Relaxed structures from a DFT study of these cases:
- B in place of one Ni atom in the top plane of the ferromagnetic Ni(100) surface
- B in place of one Ni atom 1.7 Å below the ferromagnetic Ni(100) surface
- B in place of one Ni atom 3.4 Å below the ferromagnetic Ni(100) surface
- B in place of one Ni atom 5.2 Å below the ferromagnetic Ni(100) surface

They can include metastable forms, forms that only their symmetry keeps from distorting, and reference structures, such as a clean host or a free molecule. Many lattices were held, and may come from another functional. Learned potentials proposed many of the starting structures, and made any amorphous part.

A slab (1 B and 62 Ni atoms, net moment 36.4 μB), relaxed in rev-vdW-DF2 with the first 18 atoms held:
63
Lattice="7.4071 0 0 0 7.4071 0 0 0 24" pbc="T T F"
Ni 0 0 5.5
Ni 2.469 0 5.5
Ni 4.938 0 5.5
Ni 0 2.469 5.5
Ni 2.469 2.469 5.5
Ni 4.938 2.469 5.5
Ni 0 4.938 5.5
Ni 2.469 4.938 5.5
Ni 4.938 4.938 5.5
Ni 1.234 1.234 7.246
Ni 3.704 1.234 7.246
Ni 6.173 1.234 7.246
Ni 1.234 3.704 7.246
Ni 3.704 3.704 7.246
Ni 6.173 3.704 7.246
Ni 1.234 6.173 7.246
Ni 3.704 6.173 7.246
Ni 6.173 6.173 7.246
Ni 0.001 0 9.002
Ni 2.468 0 9.002
Ni 4.938 0 9.004
Ni 0.001 2.47 8.995
Ni 2.468 2.47 8.995
Ni 4.938 2.47 9.002
Ni 0.001 4.937 8.995
Ni 2.468 4.937 8.995
Ni 4.938 4.937 9.002
Ni 1.235 1.242 10.748
Ni 3.697 1.241 10.748
Ni 6.18 1.241 10.749
Ni 1.235 3.704 10.747
Ni 3.696 3.704 10.748
Ni 6.18 3.703 10.748
Ni 1.235 6.165 10.748
Ni 3.697 6.166 10.748
Ni 6.18 6.166 10.749
Ni 4.939 0 12.448
Ni 0.024 0 12.489
Ni 2.447 0 12.489
Ni 0.012 2.481 12.511
Ni 2.458 2.481 12.51
Ni 4.939 2.492 12.489
Ni 0.012 4.927 12.511
Ni 2.458 4.927 12.51
Ni 4.939 4.915 12.489
Ni 3.702 1.237 14.171
Ni 6.176 1.237 14.17
Ni 3.702 6.17 14.17
Ni 6.176 6.17 14.17
Ni 1.235 1.189 14.338
Ni 1.235 3.704 14.275
Ni 3.75 3.704 14.337
Ni 6.127 3.704 14.339
Ni 1.235 6.219 14.339
B 4.933 0.006 15.462
Ni 2.478 2.462 15.945
Ni 7.4 2.461 15.946
Ni 2.479 4.946 15.945
Ni 7.398 4.948 15.946
Ni 6.92 0 16.044
Ni 4.94 2.001 16.037
Ni 4.938 5.425 16.044
Ni 2.939 7.406 16.038

A slab (1 B and 62 Ni atoms, net moment 36.3 μB), relaxed in rev-vdW-DF2 with the first 18 atoms held:
63
Lattice="7.4071 0 0 0 7.4071 0 0 0 24" pbc="T T F"
Ni 0 0 5.5
Ni 2.469 0 5.5
Ni 4.938 0 5.5
Ni 0 2.469 5.5
Ni 2.469 2.469 5.5
Ni 4.938 2.469 5.5
Ni 0 4.938 5.5
Ni 2.469 4.938 5.5
Ni 4.938 4.938 5.5
Ni 1.234 1.234 7.246
Ni 3.704 1.234 7.246
Ni 6.173 1.234 7.246
Ni 1.234 3.704 7.246
Ni 3.704 3.704 7.246
Ni 6.173 3.704 7.246
Ni 1.234 6.173 7.246
Ni 3.704 6.173 7.246
Ni 6.173 6.173 7.246
Ni 0.001 0.001 8.999
Ni 2.472 2.472 8.999
Ni 4.941 2.467 9
Ni 7.404 2.47 8.999
Ni 2.467 4.941 9
Ni 4.936 4.936 8.998
Ni 7.404 4.94 8.996
Ni 2.47 7.404 8.999
Ni 4.94 7.404 8.996
Ni 1.248 1.248 10.732
Ni 3.724 1.21 10.745
Ni 1.21 3.724 10.745
Ni 3.693 3.693 10.738
Ni 6.168 6.168 10.741
Ni 6.178 1.227 10.752
Ni 6.166 3.712 10.754
Ni 1.227 6.178 10.752
Ni 3.712 6.166 10.754
Ni 0.048 0.048 12.481
Ni 4.932 2.416 12.476
Ni 2.465 2.465 12.458
Ni 7.403 2.525 12.477
Ni 2.416 4.932 12.476
Ni 4.887 4.887 12.492
Ni 2.525 7.403 12.477
Ni 7.297 5.039 12.599
Ni 5.039 7.297 12.599
B 6.544 6.545 14.113
Ni 3.76 1.162 14.227
Ni 1.311 1.311 14.227
Ni 6.269 1.251 14.229
Ni 3.627 3.627 14.221
Ni 6.051 3.682 14.237
Ni 1.162 3.76 14.227
Ni 3.681 6.05 14.237
Ni 1.251 6.269 14.229
Ni 7.037 5.264 15.647
Ni 5.264 7.038 15.648
Ni 4.947 2.271 15.94
Ni 2.47 2.47 15.938
Ni 7.394 2.64 15.935
Ni 2.271 4.947 15.94
Ni 2.64 7.394 15.935
Ni 0.188 0.189 15.97
Ni 4.7 4.7 16.013

A slab (1 B and 62 Ni atoms, net moment 36.4 μB), relaxed in rev-vdW-DF2 with the first 18 atoms held:
63
Lattice="7.4071 0 0 0 7.4071 0 0 0 24" pbc="T T F"
Ni 0 0 5.5
Ni 2.469 0 5.5
Ni 4.938 0 5.5
Ni 0 2.469 5.5
Ni 2.469 2.469 5.5
Ni 4.938 2.469 5.5
Ni 0 4.938 5.5
Ni 2.469 4.938 5.5
Ni 4.938 4.938 5.5
Ni 1.234 1.234 7.246
Ni 3.704 1.234 7.246
Ni 6.173 1.234 7.246
Ni 1.234 3.704 7.246
Ni 3.704 3.704 7.246
Ni 6.173 3.704 7.246
Ni 1.234 6.173 7.246
Ni 3.704 6.173 7.246
Ni 6.173 6.173 7.246
Ni 0.001 0.001 8.997
Ni 2.469 0 8.997
Ni 4.938 0 8.996
Ni 0 2.47 8.998
Ni 2.468 2.47 9.011
Ni 4.938 2.469 8.997
Ni 0.001 4.937 8.997
Ni 2.468 4.938 8.998
Ni 4.937 4.937 8.997
Ni 1.23 1.231 10.75
Ni 3.708 1.23 10.747
Ni 6.172 1.232 10.744
Ni 6.171 3.703 10.747
Ni 1.235 6.173 10.747
Ni 3.706 6.173 10.744
Ni 6.174 6.17 10.74
Ni 1.229 3.709 10.752
Ni 3.708 3.708 10.75
Ni 2.475 0.001 12.488
Ni 2.467 2.471 12.478
Ni 4.938 2.462 12.488
Ni 7.396 2.464 12.489
Ni 2.473 4.95 12.489
Ni 4.957 4.954 12.5
Ni 7.39 4.955 12.502
Ni 4.958 7.387 12.497
Ni 7.391 7.388 12.5
Ni 1.231 1.245 14.23
Ni 3.696 1.242 14.235
Ni 6.161 1.161 14.225
Ni 1.229 3.71 14.225
Ni 3.694 3.708 14.229
Ni 6.16 3.729 14.203
Ni 1.206 6.187 14.204
Ni 3.774 6.185 14.223
B 6.101 6.256 14.811
Ni 7.358 4.989 15.833
Ni 4.92 0.018 15.942
Ni 7.393 0.002 15.894
Ni 2.462 2.476 15.916
Ni 4.949 2.481 15.9
Ni 7.382 2.485 15.893
Ni 2.455 4.963 15.893
Ni 4.942 4.957 15.886
Ni 2.458 7.396 15.9

A slab (1 B and 62 Ni atoms, net moment 36.6 μB), relaxed in rev-vdW-DF2 with the first 18 atoms held:
63
Lattice="7.4071 0 0 0 7.4071 0 0 0 24" pbc="T T F"
Ni 0 0 5.5
Ni 2.469 0 5.5
Ni 4.938 0 5.5
Ni 0 2.469 5.5
Ni 2.469 2.469 5.5
Ni 4.938 2.469 5.5
Ni 0 4.938 5.5
Ni 2.469 4.938 5.5
Ni 4.938 4.938 5.5
Ni 1.234 1.234 7.246
Ni 3.704 1.234 7.246
Ni 6.173 1.234 7.246
Ni 1.234 3.704 7.246
Ni 3.704 3.704 7.246
Ni 6.173 3.704 7.246
Ni 1.234 6.173 7.246
Ni 3.704 6.173 7.246
Ni 6.173 6.173 7.246
Ni 2.464 0.001 9
Ni 0.001 2.464 9
Ni 2.473 2.473 8.991
Ni 4.949 2.457 9.002
Ni 2.457 4.949 9.002
Ni 4.938 4.938 8.999
Ni 7.405 4.941 9.002
Ni 4.941 7.405 9.002
Ni 7.403 7.403 8.985
Ni 1.231 1.231 10.746
Ni 3.718 1.229 10.733
Ni 1.229 3.718 10.733
Ni 3.701 3.701 10.724
Ni 6.175 3.688 10.737
Ni 3.688 6.174 10.737
Ni 6.222 1.176 10.794
Ni 1.176 6.222 10.794
Ni 6.173 6.173 10.76
B 0.298 0.298 12.409
Ni 2.434 0.009 12.464
Ni 0.009 2.434 12.464
Ni 2.483 2.483 12.466
Ni 4.936 2.459 12.467
Ni 2.459 4.935 12.467
Ni 4.926 4.926 12.466
Ni 7.389 4.96 12.467
Ni 4.96 7.389 12.467
Ni 1.213 1.212 14.176
Ni 3.707 1.226 14.207
Ni 6.208 1.177 14.154
Ni 1.226 3.706 14.207
Ni 3.699 3.698 14.219
Ni 6.173 3.687 14.202
Ni 1.178 6.208 14.154
Ni 3.687 6.173 14.202
Ni 6.169 6.169 14.19
Ni 2.452 -0.001 15.879
Ni 4.952 2.446 15.876
Ni 0 2.451 15.879
Ni 2.466 2.466 15.89
Ni 4.931 4.931 15.885
Ni 7.399 4.934 15.883
Ni 2.446 4.951 15.876
Ni 4.935 7.399 15.883
Ni 7.395 7.395 15.902

A slab (1 B and 62 Ni atoms, net moment 36.6 μB), relaxed in rev-vdW-DF2 with the first 18 atoms held:
63
Lattice="7.4071 0 0 0 7.4071 0 0 0 24" pbc="T T F"
Ni 0 0 5.5
Ni 2.469 0 5.5
Ni 4.938 0 5.5
Ni 0 2.469 5.5
Ni 2.469 2.469 5.5
Ni 4.938 2.469 5.5
Ni 0 4.938 5.5
Ni 2.469 4.938 5.5
Ni 4.938 4.938 5.5
Ni 1.234 1.234 7.246
Ni 3.704 1.234 7.246
Ni 6.173 1.234 7.246
Ni 1.234 3.704 7.246
Ni 3.704 3.704 7.246
Ni 6.173 3.704 7.246
Ni 1.234 6.173 7.246
Ni 3.704 6.173 7.246
Ni 6.173 6.173 7.246
Ni 0.004 2.46 8.989
Ni 2.465 2.479 8.985
Ni 4.938 2.469 8.978
Ni 0.007 4.945 9.01
Ni 4.929 4.942 8.989
Ni 2.423 4.976 9.037
Ni 0.038 7.362 9.037
Ni 2.454 7.392 9.012
Ni 4.948 7.403 8.985
Ni 1.245 1.201 10.716
Ni 3.719 1.25 10.718
Ni 6.172 1.23 10.718
Ni 1.223 3.731 10.715
Ni 3.7 3.703 10.718
Ni 6.166 3.697 10.717
Ni 3.671 6.183 10.716
Ni 6.201 6.161 10.715
B 1.516 6.453 10.727
Ni 0.006 2.459 12.443
Ni 2.465 2.482 12.448
Ni 0.008 4.945 12.419
Ni 4.928 4.944 12.443
Ni 2.418 4.984 12.39
Ni 0.046 7.356 12.389
Ni 2.459 7.396 12.425
Ni 4.951 7.403 12.447
Ni 4.939 2.47 12.459
Ni 1.239 1.228 14.189
Ni 3.705 1.236 14.194
Ni 6.187 1.223 14.185
Ni 1.236 3.71 14.189
Ni 3.693 3.718 14.186
Ni 6.179 3.71 14.186
Ni 1.232 6.17 14.209
Ni 3.698 6.176 14.189
Ni 6.179 6.173 14.188
Ni -0.001 0.002 15.887
Ni 2.474 0.005 15.885
Ni 4.942 0.003 15.878
Ni 0.004 2.468 15.877
Ni 2.472 2.471 15.879
Ni 4.945 2.475 15.862
Ni 2.471 4.937 15.887
Ni 4.938 4.942 15.877
Ni 7.403 4.934 15.886
